Relaxed structures from a DFT study of a Ge vacancy near the interface of pseudomorphic Si0.75Ge0.25 on Si(001)

They can include metastable forms and reference structures, such as a clean host or a free molecule. Learned potentials proposed many of the starting structures, and made any amorphous part.

A periodic cell (Ge59Si420), relaxed in HSE06:
479
Lattice="12.174 12.174 0 -12.174 12.174 0 0 0 32.9198" pbc="T T T"
Si -0.622 1.867 0.682
Si 3.039 3.045 0.7
Ge -1.834 5.477 0.721
Si 1.828 6.688 0.719
Si -6.701 7.923 0.694
Si 5.468 7.924 0.717
Ge -3.052 9.134 0.714
Ge 9.12 9.137 0.715
Ge 0.632 10.311 0.701
Si -7.902 11.571 0.703
Si 4.272 11.562 0.725
Si -4.259 12.779 0.688
Si 7.919 12.771 0.694
Si -0.608 14.034 0.701
Si 3.036 15.193 0.701
Si -5.496 16.46 0.698
Si 6.691 16.452 0.679
Ge -1.83 17.644 0.717
Si 1.829 18.853 0.697
Ge 0.627 22.486 0.679
Si -6.054 6.101 2.032
Si 2.399 17.01 2.04
Ge -0.001 0.036 2.066
Si -1.21 3.636 2.115
Si 2.407 4.852 2.067
Si 6.106 6.106 2.066
Si -2.429 7.312 2.131
Si 1.229 8.481 2.124
Si -7.315 9.739 2.066
Si 4.86 9.736 2.102
Si -3.7 10.983 2.082
Si 8.478 10.979 2.099
Ge 0.015 12.205 2.1
Si -8.508 13.405 2.059
Si 3.659 13.388 2.087
Ge -4.866 14.615 2.098
Ge 7.316 14.616 2.091
Si -1.202 15.81 2.122
Si -2.424 19.482 2.117
Si 1.232 20.653 2.089
Si -4.275 6.708 3.445
Si -9.132 9.137 3.438
Si -5.505 10.352 3.444
Si -10.319 12.818 3.418
Ge 4.26 17.637 3.387
Si -4.257 18.885 3.444
Si -3.009 3.029 3.499
Si 0.601 4.279 3.466
Ge 4.249 5.487 3.454
Si -0.601 7.896 3.491
Si 3.04 9.137 3.485
Si 6.678 10.353 3.475
Ge -1.873 11.571 3.504
Ge 10.319 11.572 3.51
Si 1.866 12.794 3.484
Si -6.714 13.958 3.473
Si 5.471 13.968 3.468
Si -3.01 15.203 3.495
Si 0.612 16.462 3.472
Si -0.588 20.07 3.462
Si -9.718 11.013 4.745
Si -4.896 8.526 4.784
Si 7.314 8.517 4.802
Si -1.218 9.711 4.842
Si 2.462 10.98 4.84
Si -6.101 12.147 4.841
Si 6.09 12.178 4.85
Si 3.631 19.458 4.764
Si -1.176 21.873 4.828
Ge 1.214 2.435 4.87
Ge -3.652 4.883 4.874
Si 0.004 6.077 4.867
Si 3.617 7.315 4.857
Si -2.469 13.409 4.912
Si 9.732 13.416 4.918
Ge 1.206 14.623 4.891
Ge -7.301 15.787 4.899
Ge 4.865 15.801 4.878
Ge -3.625 17.063 4.87
Si 0.024 18.282 4.862
Si 1.827 6.668 6.238
Ge -6.737 7.893 6.175
Ge 5.494 7.89 6.216
Ge -3.067 9.071 6.211
Ge 0.608 10.363 6.234
Si -7.955 11.574 6.174
Si 4.258 11.633 6.214
Si -4.318 12.797 6.23
Si 7.885 12.826 6.237
Si 1.874 18.903 6.2
Ge -3.009 21.261 6.213
Ge 0.673 22.542 6.191
Si -0.613 1.806 6.295
Si -1.788 5.455 6.267
Si -0.653 14 6.283
Si -9.143 15.19 6.307
Si 3.029 15.258 6.306
Si -5.453 16.428 6.276
Si 6.682 16.448 6.285
Si -1.759 17.658 6.261
Si 1.671 20.837 7.545
Si -1.2 3.634 7.65
Si 2.455 4.86 7.633
Si -2.466 7.237 7.627
Si 1.205 8.487 7.588
Ge -7.792 9.617 7.575
Ge 4.885 9.798 7.606
Ge -3.817 10.912 7.628
Ge 8.555 10.986 7.623
Si -8.522 13.337 7.626
Si 3.628 13.419 7.629
Si -4.877 14.604 7.628
Si 7.287 14.631 7.63
Si -1.21 15.835 7.648
Si 2.434 17.115 7.631
Si -6.029 18.247 7.635
Si 6.036 18.269 7.633
Si -2.286 19.481 7.633
Si -12.128 12.162 7.653
Si -0.068 12.181 7.653
Si 0.66 4.172 9.011
Si 4.303 5.446 8.988
Si -4.297 6.655 8.977
Ge -0.617 7.875 9.007
Ge 3.005 9.143 9.003
Si -5.766 10.251 8.969
Si 6.71 10.397 9.006
Si -1.904 11.527 9.016
Si 10.405 11.568 9.029
Si -10.246 12.537 9.027
Si 1.79 12.803 8.989
Si -6.706 14.002 8.98
Si 5.43 14.125 8.989
Si -3.049 15.205 8.996
Si 9.124 15.204 9.001
Si 0.623 16.467 9.002
Si 4.173 17.881 9.026
Si -4.17 18.869 8.969
Ge -0.325 20.188 8.968
Si 1.31 2.296 10.35
Si -3.701 4.848 10.35
Si -3.674 17.033 10.347
Si 0.046 6.013 10.381
Ge 3.668 7.263 10.405
Ge -4.927 8.504 10.374
Ge 7.333 8.529 10.373
Si -1.244 9.737 10.406
Si -9.646 10.57 10.416
Si 2.362 10.99 10.37
Ge -6.1 12.155 10.37
Ge 6.096 12.265 10.373
Si -2.461 13.37 10.361
Si 9.741 13.381 10.363
Si 1.246 14.641 10.353
Si -7.299 15.804 10.376
Si 4.811 15.974 10.376
Si 0.072 18.291 10.383
Ge 3.499 19.887 10.434
Si -1.158 21.933 10.409
Ge -0.566 1.772 11.742
Ge -1.856 5.498 11.727
Ge -0.593 13.967 11.733
Si -5.479 16.432 11.741
Ge -1.835 17.711 11.715
Si 1.814 6.657 11.787
Si -6.724 7.906 11.826
Si 5.512 7.875 11.787
Si -3.074 9.16 11.762
Si 0.59 10.338 11.759
Ge -7.957 11.53 11.802
Ge 4.212 11.591 11.756
Si -4.243 12.777 11.77
Si 7.952 12.815 11.782
Si -9.121 15.198 11.751
Si 3.036 15.258 11.754
Si 6.668 16.456 11.751
Si 1.814 18.893 11.829
Si -3.003 21.337 11.764
Si 0.65 22.474 11.801
Si 2.447 4.844 13.139
Si -2.495 7.336 13.123
Si 1.233 8.517 13.109
Si 8.543 10.974 13.137
Si 3.609 13.434 13.138
Si -4.856 14.617 13.107
Si 7.313 14.641 13.116
Si -2.478 19.516 13.144
Ge -1.212 3.647 13.166
Ge 4.883 9.717 13.171
Si -3.647 10.968 13.155
Si 0.009 12.134 13.156
Si -8.574 13.397 13.157
Ge -1.215 15.845 13.156
Si 2.458 17.059 13.155
Si -6.079 18.232 13.152
Si 6.066 18.246 13.163
Si 1.203 20.683 13.202
Si 0.037 24.295 13.165
Ge -7.26 9.721 13.263
Si 0.648 4.253 14.518
Si 4.261 5.468 14.516
Si -4.281 6.71 14.52
Ge -0.632 7.947 14.495
Si 3.016 9.104 14.537
Si 6.741 10.357 14.538
Si 10.363 11.548 14.51
Si -1.819 11.557 14.513
Si -10.346 12.744 14.539
Si 1.828 12.753 14.508
Ge -6.694 13.993 14.52
Ge 5.476 14.007 14.522
Si -3.083 15.248 14.518
Si 9.09 15.249 14.528
Si 0.646 16.443 14.516
Si 4.26 17.65 14.548
Si -4.272 18.874 14.523
Si -5.411 10.367 14.6
Ge -0.653 20.112 14.562
Si 3.018 21.277 14.584
Ge 1.228 2.42 15.927
Si -3.667 4.892 15.898
Ge 0.013 6.074 15.918
Si 3.654 7.291 15.893
Si -4.848 8.517 15.924
Si 7.311 8.523 15.898
Si -1.229 9.772 15.919
Si -9.743 10.941 15.924
Si 2.433 10.943 15.888
Si 6.089 12.15 15.913
Si -6.081 12.163 15.944
Ge -2.456 13.401 15.902
Ge 9.719 13.393 15.899
Ge 1.23 14.597 15.911
Si -7.303 15.849 15.915
Si 4.874 15.851 15.93
Si -3.665 17.058 15.899
Si 3.657 19.465 15.929
Si -1.244 21.953 15.946
Ge 0.01 18.233 15.95
Si -0.623 1.828 17.316
Si -1.853 5.467 17.288
Si 1.861 6.702 17.298
Si -6.686 7.917 17.277
Si 5.479 7.917 17.255
Si -3.033 9.128 17.289
Si 9.115 9.132 17.289
Si 0.609 10.359 17.268
Si -7.919 11.557 17.284
Si 4.253 11.552 17.261
Si -4.286 12.78 17.314
Si 7.88 12.767 17.299
Si -0.617 14.005 17.31
Si -9.095 15.228 17.302
Si 3.075 15.225 17.302
Si -5.478 16.446 17.273
Si 6.701 16.449 17.279
Si -1.861 17.628 17.303
Si 1.86 18.871 17.321
Si 0.601 22.533 17.29
Si -6.083 6.094 18.647
Si 6.085 6.097 18.634
Si -2.429 7.303 18.648
Si 1.223 8.532 18.636
Si -7.304 9.736 18.646
Si 4.865 9.734 18.631
Si 0 12.172 18.647
Si -8.512 13.389 18.649
Si 3.662 13.381 18.638
Si 7.299 14.613 18.641
Si -2.441 19.477 18.645
Si -1.231 3.656 18.659
Si 2.444 4.872 18.656
Si -3.656 10.95 18.654
Si 8.506 10.95 18.657
Si 12.169 12.175 18.66
Si -4.875 14.622 18.65
Si -1.23 15.822 18.668
Si 2.445 17.038 18.668
Si 1.218 20.704 18.651
Si 0.607 4.265 20.006
Si 4.269 5.484 20.01
Si -4.258 6.7 20.009
Si -0.6 7.912 20.002
Si -9.13 9.135 20.011
Si 3.044 9.135 20.003
Si -5.481 10.344 20.012
Si 6.682 10.343 20.01
Si -1.826 11.561 20.008
Si 10.339 11.561 20.012
Si -10.346 12.788 20.009
Si 1.83 12.784 20.001
Si -6.694 14.002 20.014
Si 5.479 13.999 20.006
Si -3.053 15.214 20.022
Si 9.121 15.214 20.013
Si 0.606 16.436 20.014
Si 4.271 17.654 20.018
Si -4.267 18.874 20.005
Si -0.611 20.085 20.004
Si 1.216 2.439 21.367
Si -3.656 4.871 21.369
Si 0.004 6.09 21.368
Si 3.652 7.309 21.366
Si -4.871 8.521 21.373
Si 7.298 8.521 21.37
Si -1.216 9.735 21.366
Si -9.737 10.962 21.37
Si 2.437 10.96 21.365
Si -6.084 12.174 21.371
Si 6.085 12.174 21.369
Si -2.438 13.385 21.373
Si 9.734 13.388 21.371
Si 1.217 14.607 21.367
Si -7.303 15.83 21.371
Si 4.872 15.824 21.371
Si -3.657 17.048 21.37
Si -0.001 18.263 21.37
Si 3.652 19.482 21.371
Si -1.221 21.909 21.368
Si -0.611 1.827 22.727
Si 3.042 3.049 22.728
Si -1.825 5.478 22.725
Si 1.828 6.698 22.729
Si -6.697 7.914 22.732
Si 5.475 7.914 22.731
Si -3.042 9.129 22.73
Si 9.127 9.129 22.73
Si 0.609 10.349 22.725
Si -7.912 11.569 22.73
Si 4.259 11.569 22.729
Si -4.261 12.777 22.734
Si 7.91 12.779 22.731
Si -0.61 13.998 22.728
Si 3.041 15.219 22.728
Si -5.479 16.436 22.733
Si 6.696 16.433 22.732
Si -1.828 17.654 22.728
Si 1.825 18.873 22.73
Si 0.607 22.523 22.726
Si -0.002 0.001 24.088
Si -1.218 3.653 24.088
Si 2.435 4.873 24.089
Si -6.089 6.086 24.091
Si 6.085 6.088 24.091
Si -2.434 7.302 24.088
Si 1.217 8.524 24.088
Si -7.304 9.741 24.09
Si 4.868 9.742 24.088
Si -3.651 10.953 24.093
Si 8.521 10.955 24.091
Si -0.001 12.173 24.088
Si -8.522 13.396 24.088
Si 3.649 13.394 24.089
Si -4.869 14.607 24.09
Si 7.304 14.606 24.09
Si -1.219 15.826 24.087
Si 2.432 17.045 24.088
Si -2.436 19.478 24.09
Si 1.216 20.699 24.089
Si -3.043 3.042 25.449
Si 0.608 4.264 25.448
Si 4.26 5.479 25.45
Si -4.26 6.694 25.449
Si -0.609 7.913 25.448
Si -9.131 9.134 25.448
Si 3.043 9.134 25.448
Si 6.694 10.348 25.45
Si -10.349 12.786 25.447
Si 1.824 12.785 25.449
Si -6.696 14.001 25.449
Si 5.476 13.999 25.448
Si -3.044 15.216 25.449
Si 0.607 16.437 25.449
Si 4.258 17.652 25.448
Si -4.261 18.869 25.45
Si -5.479 10.346 25.452
Si -1.825 11.565 25.452
Si 10.347 11.567 25.451
Si -0.611 20.089 25.45
Si 1.218 2.439 26.808
Si -3.655 4.866 26.809
Si -0.001 6.089 26.81
Si 3.651 7.307 26.806
Si -4.867 8.52 26.809
Si 7.305 8.522 26.808
Si -1.216 9.738 26.81
Si -9.739 10.961 26.807
Si 2.434 10.959 26.809
Si -6.089 12.174 26.809
Si 6.083 12.173 26.809
Si -2.434 13.392 26.813
Si 9.739 13.393 26.813
Si 1.216 14.611 26.811
Si -7.304 15.827 26.808
Si 4.867 15.825 26.806
Si -3.655 17.04 26.809
Si -0.003 18.262 26.811
Si 3.65 19.48 26.805
Si -1.218 21.914 26.811
Si -0.606 1.831 28.17
Si 3.045 3.048 28.169
Si -1.828 5.475 28.168
Si 1.827 6.7 28.168
Si -6.696 7.91 28.163
Si 5.479 7.912 28.165
Si -3.042 9.133 28.171
Si 9.128 9.133 28.171
Si 0.61 10.347 28.169
Si -7.916 11.569 28.171
Si 4.258 11.566 28.172
Si -4.264 12.783 28.169
Si 7.908 12.782 28.168
Si -0.608 14.002 28.174
Si 3.045 15.217 28.169
Si -5.482 16.434 28.171
Si 6.691 16.431 28.167
Si -1.831 17.648 28.169
Si 1.827 18.872 28.167
Si 0.61 22.524 28.167
Si 0.004 0.004 29.526
Si -1.216 3.654 29.534
Si 2.437 4.877 29.529
Si 6.079 6.087 29.528
Si -2.437 7.301 29.525
Si 1.223 8.525 29.532
Si -7.301 9.736 29.52
Si 4.871 9.736 29.525
Si -3.65 10.961 29.532
Si 8.517 10.96 29.532
Si 0.004 12.173 29.528
Si -8.522 13.398 29.532
Si 3.652 13.393 29.535
Si -4.874 14.607 29.532
Si 7.296 14.605 29.529
Si -1.219 15.827 29.537
Si 2.437 17.045 29.526
Si 6.079 18.256 29.525
Si -2.444 19.474 29.525
Si 1.22 20.699 29.527
Si 0.615 4.27 30.891
Si 4.257 5.487 30.898
Si -4.27 6.695 30.879
Si -0.609 7.909 30.881
Si -9.12 9.126 30.885
Si 3.055 9.126 30.893
Si 6.689 10.349 30.892
Si -5.481 10.352 30.885
Si -1.821 11.575 30.89
Si 10.349 11.576 30.882
Si -10.348 12.789 30.891
Si 1.827 12.778 30.894
Si -6.699 14.006 30.899
Si 5.475 13.997 30.903
Si -3.05 15.214 30.893
Si 9.124 15.213 30.883
Si 0.615 16.435 30.889
Si 4.258 17.65 30.895
Si -4.273 18.87 30.888
Si -0.613 20.08 30.874
Si -3.673 4.864 32.23
Si -4.896 8.515 32.234
Si 7.271 8.515 32.247
Si -1.217 9.736 32.224
Si -9.699 10.964 32.232
Si 2.477 10.96 32.246
Si 1.217 14.605 32.25
Si -3.682 17.037 32.242
Si 0.016 18.268 32.24
Si -1.225 21.91 32.213
Si 1.217 2.443 32.252
Si 0.019 6.1 32.252
Si 3.649 7.306 32.274
Si -6.084 12.176 32.253
Si 6.087 12.169 32.266
Si -2.429 13.397 32.264
Si 9.736 13.396 32.252
Si -7.314 15.836 32.259
Si 4.858 15.823 32.262
Si 3.651 19.475 32.258

A periodic cell (Ge59Si420, charge -1, net moment 1 μB), relaxed in HSE06:
479
Lattice="12.174 12.174 0 -12.174 12.174 0 0 0 32.9198" pbc="T T T"
Si -0.619 1.867 0.683
Si 3.041 3.046 0.703
Ge -1.836 5.481 0.723
Si 1.828 6.691 0.718
Si -6.702 7.925 0.7
Si 5.472 7.928 0.717
Ge -3.055 9.137 0.72
Ge 9.127 9.137 0.723
Ge 0.631 10.312 0.702
Si -7.901 11.572 0.71
Si 4.275 11.562 0.726
Si -4.259 12.78 0.695
Si 7.924 12.77 0.698
Si -0.607 14.038 0.708
Si 3.036 15.195 0.705
Si -5.493 16.462 0.701
Si 6.689 16.455 0.681
Ge -1.826 17.648 0.727
Si 1.831 18.855 0.705
Ge 0.631 22.486 0.687
Si -6.058 6.102 2.038
Si 2.402 17.011 2.048
Ge 0.003 0.039 2.071
Si -1.208 3.638 2.112
Si 2.408 4.856 2.066
Si 6.112 6.112 2.067
Si -2.434 7.314 2.135
Si 1.228 8.483 2.125
Si -7.317 9.74 2.076
Si 4.864 9.738 2.104
Si -3.708 10.983 2.093
Si 8.488 10.979 2.107
Ge 0.012 12.204 2.101
Si -8.508 13.407 2.065
Si 3.66 13.387 2.087
Ge -4.865 14.619 2.104
Ge 7.314 14.617 2.089
Si -1.196 15.815 2.134
Si -2.411 19.486 2.132
Si 1.238 20.654 2.101
Ge 4.252 5.496 3.45
Si -10.318 12.82 3.425
Ge 4.259 17.639 3.399
Si -4.251 18.887 3.449
Si -3.009 3.032 3.49
Si 0.602 4.284 3.465
Si -4.28 6.712 3.451
Si -0.603 7.899 3.493
Si -9.129 9.139 3.455
Si 3.042 9.139 3.482
Si -5.512 10.352 3.461
Si 6.684 10.352 3.478
Ge -1.875 11.572 3.508
Ge 10.331 11.568 3.522
Si 1.865 12.791 3.481
Si -6.714 13.962 3.479
Si 5.472 13.966 3.468
Si -3.007 15.206 3.502
Si 0.619 16.47 3.488
Si -0.575 20.073 3.484
Si -4.911 8.521 4.803
Si 7.325 8.518 4.809
Si -1.224 9.712 4.847
Si -9.718 11.018 4.76
Si 2.461 10.979 4.838
Si 3.634 19.458 4.782
Ge 1.213 2.444 4.87
Ge -3.652 4.88 4.869
Si 0.003 6.082 4.867
Si 3.621 7.321 4.855
Si -6.113 12.153 4.855
Si 6.092 12.176 4.851
Si -2.472 13.409 4.918
Si 9.729 13.422 4.91
Ge 1.207 14.614 4.89
Ge -7.298 15.8 4.894
Ge 4.867 15.795 4.881
Ge -3.616 17.068 4.878
Si 0.049 18.291 4.893
Si -1.151 21.88 4.856
Si 1.827 6.681 6.234
Ge -6.746 7.889 6.21
Ge 5.5 7.889 6.216
Ge -3.075 9.075 6.216
Ge 0.604 10.368 6.233
Si -7.964 11.582 6.195
Si 4.258 11.624 6.212
Si -4.322 12.797 6.237
Si 7.89 12.82 6.236
Si 1.898 18.913 6.247
Ge -2.994 21.258 6.221
Ge 0.7 22.541 6.236
Si -0.625 1.823 6.286
Si 3.033 3.041 6.299
Si -1.793 5.464 6.263
Si -0.654 14 6.285
Si 3.028 15.241 6.304
Si -5.449 16.432 6.277
Si 6.69 16.438 6.282
Si -1.749 17.662 6.271
Si -1.207 3.65 7.647
Si 2.453 4.88 7.631
Si -2.474 7.241 7.628
Si 1.201 8.495 7.589
Ge -7.826 9.618 7.605
Ge 4.888 9.793 7.608
Ge -3.837 10.909 7.638
Ge 8.56 10.982 7.624
Si -12.138 12.196 7.648
Si -8.534 13.373 7.621
Si 3.63 13.403 7.63
Si -4.878 14.608 7.63
Si 7.29 14.618 7.629
Si 2.458 17.087 7.641
Si -6.022 18.249 7.638
Si 6.033 18.236 7.641
Si -2.263 19.484 7.649
Si 1.738 20.856 7.619
Si -0.074 12.181 7.656
Si -1.204 15.833 7.653
Si 0.638 4.241 9.008
Si 4.305 5.452 8.988
Si -4.303 6.65 8.975
Ge -0.631 7.903 9.005
Ge 3.004 9.144 9.003
Si -5.787 10.243 8.983
Si 6.721 10.371 9.007
Si -1.917 11.534 9.016
Si 10.408 11.573 9.028
Si -10.3 12.698 9.028
Si 1.788 12.797 8.99
Si -6.711 14.01 8.979
Si 5.448 14.065 8.992
Si -3.048 15.205 8.996
Si 9.123 15.205 9.001
Si 0.632 16.463 9.003
Si -4.156 18.862 8.97
Ge -0.298 20.192 8.99
Si 4.213 17.758 9.059
Si -9.732 10.768 10.315
Ge 3.515 19.786 10.284
Si 1.277 2.4 10.351
Si -3.705 4.845 10.351
Si 0.029 6.057 10.384
Ge 3.668 7.266 10.408
Ge -4.953 8.485 10.382
Ge 7.342 8.514 10.376
Si -1.26 9.751 10.408
Si 2.359 10.987 10.373
Ge -6.116 12.16 10.37
Ge 6.11 12.224 10.376
Si -2.468 13.373 10.363
Si 9.741 13.384 10.365
Si 1.248 14.635 10.355
Si -7.301 15.812 10.378
Si 4.838 15.885 10.376
Si -3.667 17.03 10.35
Si 0.097 18.284 10.396
Si -1.152 21.942 10.413
Ge -0.571 1.787 11.745
Ge -1.864 5.505 11.729
Ge -0.595 13.965 11.732
Si -5.477 16.433 11.741
Ge -1.823 17.709 11.71
Si 1.81 6.667 11.789
Si -6.778 7.838 11.778
Si 5.515 7.872 11.788
Si -3.092 9.157 11.756
Si 0.583 10.339 11.759
Ge -8.001 11.542 11.766
Ge 4.213 11.581 11.758
Si -4.254 12.777 11.765
Si 7.957 12.805 11.785
Si -9.125 15.218 11.756
Si 3.041 15.238 11.76
Si 6.671 16.436 11.756
Si 1.883 18.864 11.795
Si -2.996 21.336 11.763
Si 0.662 22.515 11.776
Si 2.447 4.856 13.144
Si -2.505 7.339 13.124
Si 1.229 8.522 13.113
Si -3.66 10.965 13.149
Si 8.547 10.969 13.14
Si -8.575 13.401 13.146
Si 3.606 13.42 13.143
Si -4.86 14.617 13.106
Si 7.319 14.631 13.121
Si -2.467 19.515 13.138
Si 1.24 20.683 13.135
Ge -1.219 3.654 13.17
Ge -7.291 9.695 13.19
Ge 4.883 9.711 13.175
Si 0.003 12.133 13.156
Ge -1.213 15.843 13.157
Si 2.453 17.045 13.155
Si -6.075 18.232 13.153
Si 6.068 18.239 13.156
Si 0.029 24.3 13.164
Si 0.645 4.256 14.519
Si 4.263 5.474 14.52
Si -4.288 6.701 14.52
Ge -0.638 7.947 14.493
Si 3.015 9.103 14.541
Si 6.743 10.356 14.538
Si -1.83 11.553 14.508
Si 10.363 11.555 14.514
Si -10.347 12.749 14.531
Si 1.823 12.745 14.512
Ge -6.703 13.998 14.516
Ge 5.475 14.002 14.524
Si -3.084 15.247 14.514
Si 9.089 15.248 14.535
Si 0.651 16.431 14.517
Si 4.261 17.639 14.541
Si -4.264 18.875 14.519
Ge -0.617 20.121 14.52
Si -5.449 10.354 14.557
Si 3.017 21.277 14.56
Ge 1.227 2.42 15.924
Si -3.668 4.891 15.902
Ge 0.01 6.075 15.919
Si 3.655 7.292 15.897
Si -4.862 8.52 15.905
Si 7.315 8.522 15.896
Si -1.235 9.772 15.916
Si -9.743 10.938 15.908
Si 2.429 10.939 15.893
Si 6.088 12.147 15.915
Si -6.091 12.152 15.922
Ge -2.46 13.398 15.898
Ge 9.717 13.394 15.906
Ge 1.226 14.589 15.915
Si 4.872 15.848 15.93
Si -7.303 15.852 15.915
Si -3.664 17.058 15.896
Ge 0.016 18.24 15.93
Si 3.655 19.464 15.911
Si -1.232 21.947 15.928
Si -0.622 1.829 17.317
Si -1.855 5.465 17.29
Si 1.859 6.702 17.299
Si -6.693 7.915 17.267
Si 5.482 7.918 17.256
Si -3.047 9.128 17.277
Si 9.126 9.13 17.278
Si 0.603 10.356 17.268
Si -7.924 11.555 17.273
Si 4.252 11.551 17.263
Si -4.297 12.772 17.3
Si 7.878 12.767 17.302
Si -0.622 13.999 17.31
Si -9.097 15.229 17.3
Si 3.073 15.221 17.302
Si -5.478 16.448 17.271
Si 6.698 16.446 17.28
Si -1.853 17.633 17.291
Si 1.862 18.871 17.31
Si 0.604 22.532 17.28
Si -6.087 6.095 18.642
Si 6.086 6.097 18.634
Si -2.436 7.305 18.642
Si 1.22 8.531 18.637
Si -7.307 9.735 18.638
Si 4.866 9.734 18.632
Si -3.661 10.948 18.647
Si -0.004 12.169 18.649
Si -8.513 13.387 18.643
Si 3.66 13.38 18.64
Si -4.878 14.617 18.641
Si 7.297 14.613 18.644
Si -2.438 19.476 18.639
Si 1.22 20.703 18.643
Si -1.23 3.655 18.66
Si 2.443 4.871 18.657
Si 8.511 10.946 18.651
Si 12.171 12.172 18.656
Si -1.23 15.824 18.659
Si 2.443 17.039 18.662
Si 0.607 4.265 20.008
Si 4.269 5.484 20.009
Si -4.263 6.7 20.006
Si -0.606 7.912 19.998
Si -9.131 9.135 20.006
Si 3.043 9.135 20.002
Si -5.485 10.343 20.007
Si 6.686 10.342 20.007
Si -1.832 11.558 20.006
Si 10.341 11.559 20.009
Si -10.345 12.787 20.005
Si 1.828 12.782 20.001
Si -6.695 14.001 20.009
Si 5.477 13.998 20.009
Si -3.054 15.213 20.013
Si 9.12 15.213 20.014
Si 0.606 16.436 20.009
Si 4.268 17.654 20.014
Si -4.264 18.874 20.002
Si -0.609 20.085 19.999
Si 1.217 2.437 21.366
Si -3.657 4.871 21.367
Si 0.001 6.09 21.367
Si 3.651 7.309 21.366
Si -4.873 8.521 21.37
Si 7.299 8.52 21.369
Si -1.219 9.734 21.365
Si -9.737 10.961 21.367
Si 2.436 10.959 21.366
Si -6.085 12.173 21.367
Si 6.087 12.172 21.367
Si -2.439 13.386 21.368
Si 9.735 13.387 21.37
Si 1.216 14.607 21.364
Si -7.304 15.828 21.368
Si 4.87 15.825 21.37
Si -3.658 17.046 21.365
Si -0.001 18.263 21.366
Si 3.651 19.482 21.368
Si -1.22 21.908 21.365
Si -0.61 1.826 22.726
Si 3.042 3.048 22.727
Si -1.827 5.479 22.725
Si 1.826 6.699 22.728
Si -6.698 7.914 22.731
Si 5.475 7.914 22.73
Si -3.045 9.129 22.729
Si 9.128 9.129 22.728
Si 0.608 10.348 22.724
Si -7.912 11.569 22.729
Si 4.26 11.568 22.728
Si -4.262 12.778 22.731
Si 7.911 12.778 22.731
Si -0.611 13.998 22.725
Si 3.04 15.219 22.727
Si -5.479 16.435 22.73
Si 6.695 16.434 22.732
Si -1.829 17.653 22.725
Si 1.824 18.872 22.728
Si 0.607 22.523 22.725
Si -0.001 0 24.087
Si -1.218 3.653 24.087
Si 2.434 4.873 24.088
Si -6.089 6.087 24.09
Si 6.085 6.088 24.09
Si -2.436 7.302 24.088
Si 1.216 8.524 24.088
Si -7.304 9.742 24.089
Si 4.869 9.742 24.088
Si -3.651 10.954 24.092
Si 8.522 10.955 24.091
Si -0.002 12.174 24.087
Si -8.522 13.395 24.087
Si 3.65 13.394 24.088
Si -4.869 14.607 24.088
Si 7.304 14.606 24.089
Si -1.219 15.826 24.086
Si 2.432 17.045 24.087
Si -2.436 19.477 24.088
Si 1.216 20.698 24.088
Si -3.044 3.042 25.449
Si 0.608 4.264 25.448
Si 4.26 5.48 25.45
Si -4.261 6.694 25.45
Si -0.61 7.914 25.449
Si -9.131 9.134 25.448
Si 3.043 9.134 25.448
Si 6.694 10.347 25.45
Si -10.349 12.786 25.447
Si 1.824 12.785 25.449
Si -6.696 14.001 25.449
Si 5.476 14 25.448
Si -3.044 15.216 25.449
Si 0.607 16.437 25.449
Si 4.258 17.652 25.448
Si -4.261 18.868 25.45
Si -0.611 20.088 25.449
Si -5.479 10.348 25.451
Si -1.826 11.566 25.452
Si 10.348 11.566 25.451
Si 1.219 2.439 26.809
Si -3.655 4.866 26.81
Si -0.001 6.089 26.811
Si 3.652 7.308 26.807
Si -4.867 8.521 26.81
Si 7.306 8.522 26.809
Si -1.217 9.74 26.811
Si -9.739 10.961 26.808
Si 2.435 10.96 26.809
Si -6.088 12.175 26.81
Si 6.084 12.174 26.809
Si -2.434 13.393 26.814
Si 9.74 13.393 26.813
Si 1.217 14.611 26.811
Si -7.304 15.828 26.809
Si 4.867 15.825 26.806
Si -3.655 17.041 26.81
Si -0.002 18.262 26.811
Si 3.651 19.481 26.806
Si -1.218 21.914 26.812
Si -0.606 1.831 28.172
Si 3.045 3.049 28.171
Si -1.829 5.476 28.169
Si 1.827 6.701 28.169
Si -6.696 7.911 28.164
Si 5.48 7.913 28.166
Si -3.042 9.135 28.173
Si 9.129 9.133 28.173
Si 0.61 10.349 28.17
Si -7.915 11.569 28.172
Si 4.259 11.567 28.174
Si -4.263 12.785 28.172
Si 7.909 12.783 28.169
Si -0.607 14.003 28.175
Si 3.045 15.218 28.171
Si -5.481 16.434 28.173
Si 6.691 16.432 28.169
Si -1.83 17.648 28.171
Si 1.827 18.872 28.169
Si 0.611 22.524 28.169
Si 0.006 0.004 29.528
Si -1.216 3.655 29.536
Si 2.438 4.878 29.53
Si 6.081 6.088 29.53
Si -2.438 7.303 29.526
Si 1.222 8.526 29.533
Si -7.3 9.737 29.523
Si 4.874 9.736 29.527
Si -3.65 10.964 29.535
Si 8.52 10.96 29.533
Si 0.005 12.174 29.531
Si -8.521 13.399 29.534
Si 3.653 13.394 29.537
Si -4.873 14.609 29.535
Si 7.296 14.606 29.531
Si -1.218 15.828 29.54
Si 2.437 17.046 29.528
Si 6.079 18.258 29.526
Si -2.442 19.474 29.528
Si 1.222 20.699 29.53
Si 0.615 4.271 30.893
Si 4.258 5.488 30.9
Si -4.27 6.698 30.881
Si -0.61 7.911 30.882
Si -9.119 9.127 30.888
Si 3.056 9.127 30.894
Si 6.693 10.35 30.894
Si -5.481 10.354 30.889
Si -1.821 11.578 30.894
Si 10.352 11.575 30.885
Si -10.346 12.788 30.893
Si 1.828 12.779 30.896
Si -6.698 14.007 30.903
Si 5.477 13.998 30.906
Si -3.049 15.216 30.898
Si 9.124 15.214 30.885
Si 0.616 16.437 30.892
Si 4.257 17.652 30.897
Si -4.27 18.871 30.891
Si -0.611 20.081 30.878
Si -3.675 4.866 32.231
Si -4.897 8.517 32.239
Si -1.22 9.738 32.227
Si -9.697 10.965 32.236
Si 2.478 10.96 32.248
Si -3.677 17.04 32.248
Si 0.019 18.27 32.246
Si -1.22 21.91 32.218
Si 1.22 2.444 32.253
Si 0.018 6.103 32.253
Si 3.651 7.308 32.275
Si 7.277 8.517 32.251
Si -6.084 12.177 32.258
Si 6.091 12.169 32.269
Si -2.428 13.399 32.271
Si 9.738 13.396 32.254
Si 1.218 14.607 32.254
Si -7.312 15.837 32.262
Si 4.858 15.825 32.263
Si 3.651 19.477 32.263
